Relaxed crystal structures

YFe2 (Fd-3m), relaxed in PBE:
{"group": "Fd-3m", "origin": 2, "cell": {"a": 7.267}, "sites": [["Y", "8a", 0.125, 0.125, 0.125], ["Fe", "16d", 0.5, 0.5, 0.5]]}
